Relaxed structures from a DFT study of interstitial O at the metastable form of the coincidence interface of Al-terminated θ-CuAl2(001) with Ta-terminated WC-type TaN(0001)

They can include metastable forms and reference structures, such as a clean host or a free molecule. Learned potentials proposed many of the starting structures, and made any amorphous part.

A periodic cell (Al62Cu31N45Ta60), relaxed in r2SCAN with the first 48 atoms held:
198
Lattice="6.0007 6.0007 0 -12.0015 6.0007 0 -0.606 -0.1212 23.9864" pbc="T T T"
Cu -1.66 2.664 0.039
Cu 0.031 4.351 0.043
Al -8.391 5.079 0.221
Al -3.814 6.517 0.208
Al -0.982 6.486 0.233
Al 1.763 6.913 0.218
Al -7.09 9.76 0.18
Al -3.794 3.675 0.252
Al -6.525 7.131 0.318
Al -4.448 9.22 0.32
Al 0.665 2.027 0.424
Al 2.387 4.179 0.419
Al 4.504 6.298 0.414
Al -0.2 8.895 1.339
N -9.244 5.205 20.308
N -4.458 6.418 20.344
N -7.236 7.208 20.335
N -5.248 9.198 20.336
N -0.849 2.811 20.407
N -3.647 3.6 20.357
N -6.449 4.395 20.377
N 1.171 4.793 20.398
N -1.64 5.608 20.356
N -12.043 5.995 20.354
N 3.167 6.791 20.399
N 0.359 7.603 20.383
N -10.034 8.004 20.353
N -2.434 8.411 20.378
N -8.046 10.007 20.364
Ta -4.007 1.992 21.831
Ta -2.058 4.021 21.84
Ta -4.83 4.807 21.794
Ta -7.667 5.622 21.779
Ta -0.032 5.969 21.827
Ta -10.415 6.375 21.762
Ta -2.847 6.792 21.793
Ta -8.406 8.381 21.798
Ta -3.663 9.628 21.781
Ta -6.42 10.367 21.802
Ta -1.217 1.165 21.878
Ta 0.796 3.179 21.876
Ta 2.786 5.175 21.927
Ta -5.641 7.603 21.858
Ta -0.816 8.777 21.917
Cu -6.507 4.689 23.848
Cu -2.725 8.471 23.845
Cu -11.469 5.581 23.948
Cu -9.609 7.434 23.943
Cu -8.183 8.434 1.941
Cu -5.742 10.876 1.932
Cu -2.795 1.995 1.955
Cu -5.268 5.301 2.041
Cu 0.657 5.484 2.003
Cu -2.537 8.061 2.082
Al -1.313 3.991 2.474
Al -9.634 6.329 2.545
Al -0.513 1.171 2.985
Al 1.508 3.205 3.041
Al -7.636 4.397 3.25
Al -6.387 7.238 3.238
Al -4.509 3.177 3.325
Al -3.2 6.015 3.286
Al -4.449 9.204 3.259
Al -7.646 10.356 3.283
Al 2.528 6.176 3.374
Al -0.449 7.249 3.404
Cu -2.396 2.266 4.31
Cu -8.517 8.105 4.265
Cu -5.428 11.286 4.277
Cu -5.449 5.232 4.411
Cu 0.468 5.171 4.401
Cu -2.461 8.229 4.478
Al -3.323 4.288 5.42
Al -6.485 9.2 5.356
Al 2.555 4.213 5.528
Al 4.498 6.232 5.547
Al -10.511 7.273 5.499
Al -4.507 7.303 5.525
Al -6.411 3.18 5.576
Al -0.378 3.177 5.621
Al -7.491 6.103 5.63
Al 1.472 7.225 5.625
Al -3.422 10.292 5.615
Al -1.503 6.215 5.746
Cu -2.466 2.273 6.7
Cu -8.429 8.16 6.675
Cu -5.505 11.305 6.708
Cu -5.271 5.203 6.779
Cu 0.583 5.195 6.862
Cu -2.45 8.313 6.95
Al -5.1 9.029 7.55
Al -7.651 10.308 7.792
Al -4.801 2.743 7.917
Al 1.593 3.088 7.904
Al -2.736 4.622 7.943
Al -7.211 4.235 8.009
Al -9.445 6.17 8.015
Al 2.512 6.238 8.07
Al -0.462 1.174 8.2
Al -6.582 6.931 8.166
Al -0.773 6.734 8.361
Al -3.74 7.019 8.505
Cu -0.496 4.02 8.742
Cu -2.497 2.37 9.013
Cu -3.308 9.659 9.013
Cu -5.015 4.938 9.132
Cu -8.434 8.278 9.111
Cu -5.524 10.933 9.093
Al -7.901 10.129 10.709
Al -0.893 2.772 10.848
Al -3.678 3.577 10.836
Al -6.66 4.37 10.823
Al 1.112 4.763 10.753
Al -1.589 5.547 10.782
Al 3.128 6.794 10.817
Al -7.234 7.143 10.85
Al 0.309 7.583 10.81
Al -10.198 7.947 10.767
Al -2.421 8.275 10.848
Al -5.186 9.166 10.816
Al -9.42 5.274 10.851
Al -4.493 6.435 10.937
Cu -0.16 0.221 10.965
Ta -1.262 1.207 13.145
Ta -4.065 1.992 13.108
Ta 0.758 3.198 13.093
Ta -2.051 4.002 13.107
Ta -4.859 4.788 13.133
Ta 2.756 5.195 13.073
Ta -7.657 5.599 13.086
Ta -0.044 5.989 13.115
Ta -10.445 6.408 13.124
Ta -2.843 6.781 13.125
Ta -5.654 7.607 13.1
Ta -8.451 8.414 13.097
Ta -0.849 8.789 13.11
Ta -3.636 9.592 13.137
Ta -6.438 10.405 13.101
N -0.855 2.811 14.585
N -3.661 3.602 14.58
N -6.462 4.403 14.579
N 1.153 4.802 14.57
N -9.256 5.209 14.576
N -1.646 5.605 14.586
N -12.059 6.012 14.573
N -4.458 6.405 14.582
N 3.138 6.8 14.582
N -7.259 7.214 14.565
N 0.342 7.601 14.585
N -10.053 8.017 14.573
N -2.447 8.396 14.585
N -5.254 9.213 14.574
N -8.053 10.014 14.563
Ta -1.25 1.203 16.026
Ta -4.049 1.998 16.023
Ta 0.753 3.204 16.02
Ta -2.047 3.999 16.022
Ta -4.849 4.798 16.019
Ta 2.752 5.202 16.018
Ta -7.648 5.603 16.007
Ta -0.045 5.998 16.024
Ta -10.45 6.406 16.01
Ta -2.846 6.798 16.021
Ta -5.648 7.603 16.009
Ta -8.447 8.406 16.006
Ta -0.846 8.798 16.023
Ta -3.647 9.601 16.011
Ta -6.449 10.406 16.008
N -0.847 2.804 17.483
N -3.647 3.599 17.476
N -6.448 4.399 17.469
N 1.156 4.802 17.483
N -9.248 5.205 17.454
N -1.644 5.601 17.477
N -12.053 6.007 17.466
N -4.449 6.404 17.467
N 3.153 6.802 17.484
N -7.248 7.206 17.456
N 0.354 7.602 17.482
N -10.05 8.011 17.464
N -2.443 8.402 17.471
N -5.249 9.205 17.459
N -8.051 10.009 17.466
Ta -1.243 1.202 18.944
Ta -4.042 1.996 18.937
Ta 0.758 3.201 18.942
Ta -2.041 3.999 18.932
Ta -4.843 4.798 18.92
Ta 2.759 5.2 18.945
Ta -7.64 5.598 18.903
Ta -0.038 6 18.936
Ta -10.445 6.404 18.901
Ta -2.84 6.801 18.92
Ta -5.642 7.601 18.911
Ta -8.442 8.404 18.911
Ta -0.84 8.799 18.942
Ta -3.639 9.599 18.904
Ta -6.444 10.402 18.912

A periodic cell (Al62Cu31N45OTa60), relaxed in r2SCAN with the first 48 atoms held:
199
Lattice="6.0007 6.0007 0 -12.0015 6.0007 0 -0.606 -0.1212 23.9864" pbc="T T T"
Cu -1.66 2.664 0.039
Cu 0.031 4.351 0.043
Al -8.391 5.079 0.221
Al -3.814 6.517 0.208
Al -0.982 6.486 0.233
Al 1.763 6.913 0.218
Al -7.09 9.76 0.18
Al -3.794 3.675 0.252
Al -6.525 7.131 0.318
Al -4.448 9.22 0.32
Al 0.665 2.027 0.424
Al 2.387 4.179 0.419
Al 4.504 6.298 0.414
Al -0.2 8.895 1.339
N -9.244 5.205 20.308
N -4.458 6.418 20.344
N -7.236 7.208 20.335
N -5.248 9.198 20.336
N -0.849 2.811 20.407
N -3.647 3.6 20.357
N -6.449 4.395 20.377
N 1.171 4.793 20.398
N -1.64 5.608 20.356
N -12.043 5.995 20.354
N 3.167 6.791 20.399
N 0.359 7.603 20.383
N -10.034 8.004 20.353
N -2.434 8.411 20.378
N -8.046 10.007 20.364
Ta -4.007 1.992 21.831
Ta -2.058 4.021 21.84
Ta -4.83 4.807 21.794
Ta -7.667 5.622 21.779
Ta -0.032 5.969 21.827
Ta -10.415 6.375 21.762
Ta -2.847 6.792 21.793
Ta -8.406 8.381 21.798
Ta -3.663 9.628 21.781
Ta -6.42 10.367 21.802
Ta -1.217 1.165 21.878
Ta 0.796 3.179 21.876
Ta 2.786 5.175 21.927
Ta -5.641 7.603 21.858
Ta -0.816 8.777 21.917
Cu -6.507 4.689 23.848
Cu -2.725 8.471 23.845
Cu -11.469 5.581 23.948
Cu -9.609 7.434 23.943
Cu -8.246 8.46 1.948
Cu -5.783 10.897 1.935
Cu -2.825 2 1.958
Cu -5.29 5.324 2.034
Cu 0.641 5.532 1.973
Cu -2.609 8.036 2.056
Al -1.311 3.972 2.445
Al -9.688 6.336 2.532
Al -0.552 1.173 3.01
Al 1.471 3.224 3.012
Al -7.748 4.372 3.205
Al -6.512 7.23 3.248
Al -4.557 9.166 3.24
Al -4.541 3.203 3.343
Al -3.238 5.962 3.314
Al -7.663 10.327 3.327
Al 2.5 6.171 3.379
Al -0.513 7.286 3.391
Cu -2.483 2.272 4.317
Cu 0.401 5.174 4.319
Cu -8.623 8.124 4.294
Cu -5.494 11.241 4.295
Cu -5.58 5.217 4.36
Cu -2.572 8.224 4.441
Al -0.438 3.146 5.502
Al 4.44 6.188 5.532
Al -10.624 7.219 5.519
Al -4.616 7.254 5.483
Al -6.583 9.146 5.461
Al 2.446 4.202 5.558
Al -3.441 4.282 5.597
Al -7.663 6.107 5.575
Al 1.39 7.304 5.619
Al -0.578 9.186 5.572
Al -3.516 10.242 5.632
Al -1.633 6.211 5.659
Cu -2.461 2.208 6.696
Cu -5.55 5.186 6.701
Cu 0.443 5.207 6.716
Cu -8.633 8.149 6.721
Cu -5.588 11.201 6.726
Cu -2.645 8.273 6.983
Al -5.076 8.842 7.638
Al -3.5 6.148 7.825
Al -0.496 7.359 7.831
Al -7.755 10.278 7.774
Al -4.476 3.163 7.874
Al -1.535 4.232 7.972
Al 2.399 6.232 8.039
Al -0.445 1.169 8.125
Al 1.386 3.299 8.135
Al -7.263 4.074 8.117
Al -9.585 6.205 8.05
Al -6.759 6.924 8.088
Cu -2.511 2.223 9.03
Cu -3.436 9.837 8.97
Cu -5.257 5.102 9.079
Cu 0.221 5.506 9.102
Cu -8.539 8.313 9.146
Cu -5.703 10.86 9.08
O -2.767 6.812 10.696
Al -7.828 10.132 10.723
Al -0.868 2.756 10.79
Al -3.696 3.566 10.772
Al -1.521 5.461 10.797
Al -4.549 6.44 10.843
Al -7.217 7.142 10.812
Al 0.41 7.495 10.778
Al -10.248 7.883 10.803
Al -2.399 8.579 10.841
Al -5.171 9.223 10.845
Al -6.559 4.414 10.879
Al 1.398 4.589 10.861
Al -9.375 5.32 10.863
Al 3.198 6.755 10.868
Cu -0.14 0.176 10.991
Ta -4.038 1.98 13.104
Ta 0.76 3.189 13.11
Ta -2.04 3.989 13.088
Ta -4.824 4.784 13.122
Ta 2.783 5.188 13.111
Ta -7.64 5.603 13.091
Ta -0.023 5.981 13.13
Ta -10.432 6.403 13.14
Ta -2.817 6.793 13.094
Ta -5.633 7.606 13.084
Ta -8.439 8.412 13.096
Ta -0.819 8.784 13.101
Ta -3.624 9.597 13.146
Ta -6.42 10.4 13.125
Ta -1.24 1.2 13.162
N -0.845 2.809 14.595
N -3.643 3.596 14.578
N -6.445 4.404 14.573
N 1.168 4.793 14.589
N -9.239 5.208 14.588
N -1.65 5.611 14.572
N -12.046 6.006 14.591
N -4.427 6.409 14.562
N 3.153 6.799 14.596
N -7.245 7.212 14.563
N 0.358 7.594 14.582
N -10.04 8.014 14.581
N -2.43 8.382 14.574
N -5.239 9.207 14.578
N -8.038 10.005 14.578
Ta -1.24 1.201 16.035
Ta -4.039 1.996 16.025
Ta 0.762 3.201 16.03
Ta -2.039 3.999 16.02
Ta -4.836 4.798 16.012
Ta 2.762 5.199 16.031
Ta -7.635 5.6 16.008
Ta -0.037 5.996 16.024
Ta -10.438 6.403 16.019
Ta -2.835 6.797 16.019
Ta -5.635 7.6 16.006
Ta -8.436 8.402 16.011
Ta -0.834 8.797 16.018
Ta -3.634 9.598 16.015
Ta -6.437 10.401 16.019
N -0.842 2.804 17.487
N -3.64 3.599 17.474
N -6.439 4.397 17.466
N 1.161 4.801 17.488
N -9.238 5.202 17.457
N -1.638 5.6 17.475
N -12.046 6.005 17.473
N -4.441 6.402 17.463
N 3.158 6.801 17.49
N -7.238 7.204 17.457
N 0.36 7.601 17.48
N -10.043 8.009 17.469
N -2.434 8.401 17.469
N -5.24 9.2 17.46
N -8.044 10.006 17.472
Ta -1.239 1.201 18.948
Ta -4.039 1.996 18.937
Ta 0.761 3.2 18.946
Ta -2.038 3.999 18.932
Ta -4.839 4.797 18.918
Ta 2.762 5.199 18.949
Ta -7.635 5.597 18.904
Ta -0.035 5.999 18.937
Ta -10.44 6.402 18.904
Ta -2.836 6.8 18.919
Ta -5.638 7.599 18.911
Ta -8.438 8.402 18.913
Ta -0.836 8.798 18.941
Ta -3.634 9.598 18.906
Ta -6.44 10.4 18.916

A periodic cell (Al62Cu31N45OTa60), relaxed in r2SCAN with the first 48 atoms held:
199
Lattice="6.0007 6.0007 0 -12.0015 6.0007 0 -0.606 -0.1212 23.9864" pbc="T T T"
Cu -1.66 2.664 0.039
Cu 0.031 4.351 0.043
Al -8.391 5.079 0.221
Al -3.814 6.517 0.208
Al -0.982 6.486 0.233
Al 1.763 6.913 0.218
Al -7.09 9.76 0.18
Al -3.794 3.675 0.252
Al -6.525 7.131 0.318
Al -4.448 9.22 0.32
Al 0.665 2.027 0.424
Al 2.387 4.179 0.419
Al 4.504 6.298 0.414
Al -0.2 8.895 1.339
N -9.244 5.205 20.308
N -4.458 6.418 20.344
N -7.236 7.208 20.335
N -5.248 9.198 20.336
N -0.849 2.811 20.407
N -3.647 3.6 20.357
N -6.449 4.395 20.377
N 1.171 4.793 20.398
N -1.64 5.608 20.356
N -12.043 5.995 20.354
N 3.167 6.791 20.399
N 0.359 7.603 20.383
N -10.034 8.004 20.353
N -2.434 8.411 20.378
N -8.046 10.007 20.364
Ta -4.007 1.992 21.831
Ta -2.058 4.021 21.84
Ta -4.83 4.807 21.794
Ta -7.667 5.622 21.779
Ta -0.032 5.969 21.827
Ta -10.415 6.375 21.762
Ta -2.847 6.792 21.793
Ta -8.406 8.381 21.798
Ta -3.663 9.628 21.781
Ta -6.42 10.367 21.802
Ta -1.217 1.165 21.878
Ta 0.796 3.179 21.876
Ta 2.786 5.175 21.927
Ta -5.641 7.603 21.858
Ta -0.816 8.777 21.917
Cu -6.507 4.689 23.848
Cu -2.725 8.471 23.845
Cu -11.469 5.581 23.948
Cu -9.609 7.434 23.943
Cu -8.344 8.498 1.947
Cu -5.878 10.972 1.946
Cu -2.891 2.023 1.988
Cu 0.554 5.576 1.981
Cu -2.73 8.062 2.035
Cu -5.446 5.358 2.054
Al -1.416 4.021 2.416
Al -9.785 6.372 2.516
Al -0.675 1.24 3.046
Al 1.337 3.281 2.991
Al -7.877 4.373 3.178
Al -4.738 9.179 3.219
Al 4.198 4.362 3.32
Al -3.384 5.96 3.313
Al -6.673 7.248 3.271
Al -4.663 3.231 3.368
Al 2.348 6.201 3.438
Al -0.647 7.32 3.397
Cu 0.194 5.183 4.332
Cu -8.803 8.173 4.281
Cu -5.697 11.261 4.316
Cu -2.677 2.275 4.391
Cu -5.766 5.223 4.378
Cu -2.745 8.234 4.38
Al -7.886 6.161 5.526
Al -10.826 7.258 5.483
Al -4.84 7.285 5.494
Al -6.773 9.171 5.521
Al -3.719 10.312 5.54
Al -0.686 3.166 5.577
Al 2.196 4.215 5.567
Al -1.852 6.193 5.636
Al 4.223 6.212 5.575
Al -0.781 9.218 5.622
Al -3.719 4.278 5.664
Al 1.151 7.311 5.65
Cu -5.879 5.238 6.74
Cu -8.897 8.159 6.736
Cu -2.765 2.221 6.788
Cu 0.158 5.235 6.752
Cu -2.836 8.281 6.767
Cu -5.793 11.301 6.762
Al 3.975 4.322 7.694
Al -4.994 9.158 7.667
Al -3.726 6.033 7.784
Al -6.872 7.282 7.852
Al -4.931 3.233 7.99
Al 2.12 6.212 8.014
Al -0.914 7.342 8.027
Al -1.769 4.133 8.104
Al 1.101 3.256 8.181
Al -10.103 6.472 8.22
Al -0.861 1.149 8.321
Al -7.8 4.124 8.273
O -9.054 5.227 9.007
Cu -5.729 5.449 9.049
Cu -3.353 8.035 9.028
Cu -3.017 2.211 9.147
Cu 0.042 5.428 9.149
Cu -6.12 10.754 9.1
Cu -8.652 8.431 9.15
Al 0.577 7.493 10.638
Al -7.094 7.083 10.719
Al -0.901 2.873 10.753
Al 1.437 4.604 10.83
Al -9.294 5.226 10.826
Al -1.643 5.622 10.844
Al -4.356 6.499 10.792
Al -5.074 9.145 10.76
Al -7.836 10.054 10.778
Al -3.648 3.731 10.851
Al -6.438 4.345 10.936
Al 3.411 6.653 10.862
Al -10.245 7.901 10.85
Cu -12.01 6.143 10.97
Al -2.264 8.426 10.97
Ta -3.978 1.978 13.101
Ta 0.798 3.195 13.11
Ta -1.981 3.988 13.109
Ta -4.789 4.802 13.129
Ta 2.816 5.186 13.107
Ta -7.61 5.603 13.092
Ta 0.028 5.988 13.106
Ta -10.392 6.394 13.136
Ta -2.785 6.789 13.128
Ta -5.597 7.602 13.075
Ta -8.395 8.395 13.084
Ta -0.757 8.778 13.122
Ta -3.588 9.601 13.123
Ta -6.38 10.393 13.118
Ta -1.183 1.203 13.153
N -0.812 2.81 14.597
N -3.61 3.598 14.578
N -6.408 4.402 14.575
N 1.198 4.799 14.583
N -9.212 5.204 14.584
N -1.596 5.604 14.579
N -12.012 6.001 14.583
N -4.412 6.412 14.581
N 3.195 6.797 14.586
N -7.215 7.21 14.557
N 0.405 7.589 14.583
N -10.01 8.011 14.574
N -2.397 8.399 14.58
N -5.208 9.206 14.57
N -8.006 10 14.568
Ta -1.214 1.199 16.032
Ta -4.01 1.996 16.023
Ta 0.788 3.201 16.028
Ta -2.011 3.999 16.025
Ta -4.811 4.798 16.017
Ta 2.789 5.198 16.027
Ta -7.611 5.599 16.006
Ta -0.007 5.996 16.023
Ta -10.414 6.402 16.016
Ta -2.808 6.798 16.018
Ta -5.613 7.6 16.004
Ta -8.413 8.4 16.005
Ta -0.807 8.797 16.023
Ta -3.609 9.597 16.012
Ta -6.413 10.399 16.013
N -0.823 2.803 17.487
N -3.622 3.599 17.475
N -6.422 4.398 17.468
N 1.18 4.801 17.486
N -9.221 5.201 17.455
N -1.619 5.601 17.476
N -12.029 6.003 17.47
N -4.424 6.403 17.464
N 3.178 6.801 17.487
N -7.222 7.203 17.455
N 0.38 7.601 17.48
N -10.025 8.008 17.466
N -2.417 8.401 17.47
N -5.223 9.2 17.458
N -8.027 10.004 17.468
Ta -1.23 1.201 18.947
Ta -4.029 1.995 18.938
Ta 0.77 3.2 18.945
Ta -2.028 3.999 18.933
Ta -4.83 4.798 18.919
Ta 2.772 5.199 18.948
Ta -7.627 5.597 18.903
Ta -0.025 5.999 18.937
Ta -10.431 6.402 18.903
Ta -2.827 6.8 18.919
Ta -5.63 7.6 18.91
Ta -8.429 8.402 18.912
Ta -0.826 8.798 18.942
Ta -3.626 9.597 18.905
Ta -6.431 10.4 18.914

A slab (Al62Cu31N45OTa60), relaxed in r2SCAN with the first 48 atoms held:
199
Lattice="6.0007 6.0007 0 -12.0015 6.0007 0 0 0 35.87" pbc="T T F"
N 1.967 2.003 13.746
N -9.244 5.205 13.701
N -1.64 5.608 13.749
N 5.959 5.995 13.748
N -4.458 6.418 13.737
N -7.236 7.208 13.728
N -5.248 9.198 13.729
N -0.849 2.811 13.8
N -3.647 3.6 13.75
N 3.955 4.006 13.758
N -6.449 4.395 13.77
N 1.171 4.793 13.791
N 3.167 6.791 13.792
N 0.359 7.603 13.777
N -2.434 8.411 13.771
Ta -2.058 4.021 15.233
Ta -4.83 4.807 15.187
Ta -7.667 5.622 15.172
Ta -0.032 5.969 15.22
Ta -10.415 6.375 15.155
Ta -2.847 6.792 15.186
Ta 1.994 7.993 15.224
Ta -8.406 8.381 15.191
Ta -3.663 9.628 15.174
Ta -6.42 10.367 15.196
Ta -1.217 1.165 15.271
Ta 0.796 3.179 15.269
Ta 2.786 5.175 15.32
Ta -5.641 7.603 15.251
Ta -0.816 8.777 15.311
Cu -6.507 4.689 17.241
Cu -2.725 8.471 17.238
Cu -9.609 7.434 17.337
Cu -5.468 11.582 17.341
Cu -2.266 2.542 17.418
Cu -0.575 4.23 17.422
Al -4.4 3.554 17.631
Al -8.997 4.958 17.6
Al -4.42 6.395 17.588
Al -1.588 6.365 17.612
Al 1.157 6.792 17.597
Al -7.696 9.639 17.56
Al -7.13 7.01 17.697
Al -5.054 9.099 17.7
Al 0.059 1.906 17.804
Al 1.781 4.058 17.799
Al 3.898 6.176 17.794
Al -0.806 8.773 18.719
O -1.66 5.623 5.302
Ta -1.247 1.204 6.517
Ta 0.773 3.189 6.526
Ta -2.041 3.994 6.499
Ta -4.865 4.798 6.522
Ta 2.757 5.208 6.518
Ta -7.649 5.61 6.5
Ta -0.033 6.003 6.5
Ta -10.448 6.405 6.502
Ta -2.837 6.799 6.481
Ta -5.644 7.607 6.501
Ta 1.96 8.003 6.518
Ta -8.444 8.409 6.503
Ta -0.837 8.827 6.523
Ta -3.645 9.606 6.501
Ta -6.445 10.407 6.5
N 1.952 2.011 7.98
N -0.848 2.802 7.99
N -3.636 3.597 7.987
N 3.956 4.007 7.982
N -6.441 4.401 7.979
N 1.159 4.81 7.991
N -9.247 5.208 7.974
N -1.642 5.603 7.977
N 5.955 6.006 7.981
N -4.442 6.41 7.976
N 3.159 6.803 7.992
N -7.247 7.208 7.974
N 0.365 7.598 7.988
N -2.448 8.403 7.976
N -5.246 9.208 7.974
Ta -1.239 1.199 9.418
Ta 0.759 3.203 9.416
Ta -2.037 3.997 9.414
Ta -4.833 4.797 9.406
Ta 2.762 5.2 9.419
Ta -7.638 5.599 9.397
Ta -0.035 5.999 9.415
Ta -10.441 6.401 9.399
Ta -2.838 6.801 9.403
Ta -5.638 7.599 9.397
Ta 1.965 7.997 9.419
Ta -8.44 8.402 9.402
Ta -0.836 8.794 9.41
Ta -3.638 9.599 9.396
Ta -6.44 10.401 9.402
N -9.241 5.202 10.846
N 1.957 2.007 10.859
N -0.842 2.803 10.88
N -3.639 3.6 10.871
N 3.957 4.005 10.863
N -6.44 4.397 10.86
N 1.16 4.803 10.882
N -1.639 5.602 10.868
N 5.956 6.005 10.86
N -4.441 6.403 10.858
N 3.161 6.801 10.883
N -7.241 7.203 10.85
N 0.36 7.601 10.876
N -2.437 8.402 10.861
N -5.242 9.202 10.852
Ta -1.239 1.201 12.338
Ta 0.761 3.2 12.337
Ta -2.037 3.999 12.325
Ta -4.84 4.798 12.311
Ta 2.762 5.2 12.341
Ta -7.637 5.597 12.295
Ta -0.035 6 12.329
Ta -10.441 6.402 12.294
Ta -2.836 6.801 12.31
Ta -5.639 7.6 12.303
Ta 1.962 7.997 12.331
Ta -8.439 8.402 12.305
Ta -0.837 8.799 12.333
Ta -3.636 9.598 12.295
Ta -6.441 10.401 12.306
Cu -3.441 1.901 19.334
Cu -8.819 8.333 19.333
Cu -6.384 10.775 19.311
Cu -5.936 5.185 19.445
Cu 0.029 5.398 19.354
Cu -3.205 7.894 19.445
Al -1.934 3.879 19.852
Al -10.264 6.223 19.894
Al -1.145 1.066 20.355
Al 0.887 3.115 20.382
Al -8.298 4.274 20.606
Al -5.141 9.05 20.623
Al -5.157 3.086 20.741
Al 3.76 4.207 20.725
Al -3.872 5.842 20.713
Al 1.911 6.042 20.727
Al -7.066 7.113 20.652
Al -1.116 7.139 20.758
Cu -3.07 2.148 21.678
Cu -0.178 5.062 21.72
Cu -9.178 8.04 21.674
Cu -6.06 11.157 21.65
Cu -6.133 5.101 21.825
Cu -3.148 8.107 21.817
Al 0.825 1.161 22.882
Al -1.072 3.05 22.894
Al 1.88 4.125 22.932
Al 3.863 6.084 22.91
Al -7.064 9.036 22.898
Al -4.058 10.194 22.935
Al -4.061 4.173 23.006
Al -8.175 6.049 22.999
Al -2.197 6.054 23.03
Al -5.17 7.104 22.986
Al 0.796 7.16 22.968
Al -1.132 9.094 23.009
Cu -3.108 2.089 24.089
Cu -9.139 8.108 24.094
Cu -6.12 11.131 24.067
Cu -0.147 5.112 24.158
Cu -3.162 8.107 24.23
Cu -6.145 5.097 24.279
Al -5.245 9.081 25.147
Al -5.15 3.006 25.191
Al 3.829 4.139 25.187
Al -2.166 4.157 25.231
Al 1.894 6.049 25.237
Al -10.056 6.07 25.245
Al -1.066 1.147 25.271
Al 0.802 3.052 25.267
Al -7.129 7.139 25.306
Al -1.133 7.147 25.321
Al -8.222 4.125 25.441
Al -4.113 6.035 25.419
Cu -6.14 11.017 26.528
Cu -3.201 2.02 26.59
Cu -3.431 8.121 26.636
Cu -9.089 8.17 26.62
Cu -0.093 5.199 26.747
Cu -6.121 4.807 26.778
Al -1.132 3.011 27.512
Al -3.739 4.164 27.456
Al 0.334 7.83 27.502
Al 0.897 1.003 27.586
Al -8.127 6.076 27.592
Al -6.13 8.528 27.595
Cu 4.451 6.592 27.723
Al -4.119 10.374 27.718
Al -2.154 6.328 27.787
Al 1.38 3.578 27.93
Al 3.954 4.193 27.939
Al 2.105 6.078 28.017
Al -1.687 9.322 28.117
Al -4.871 6.337 28.218
Al -3.76 8.318 29.364
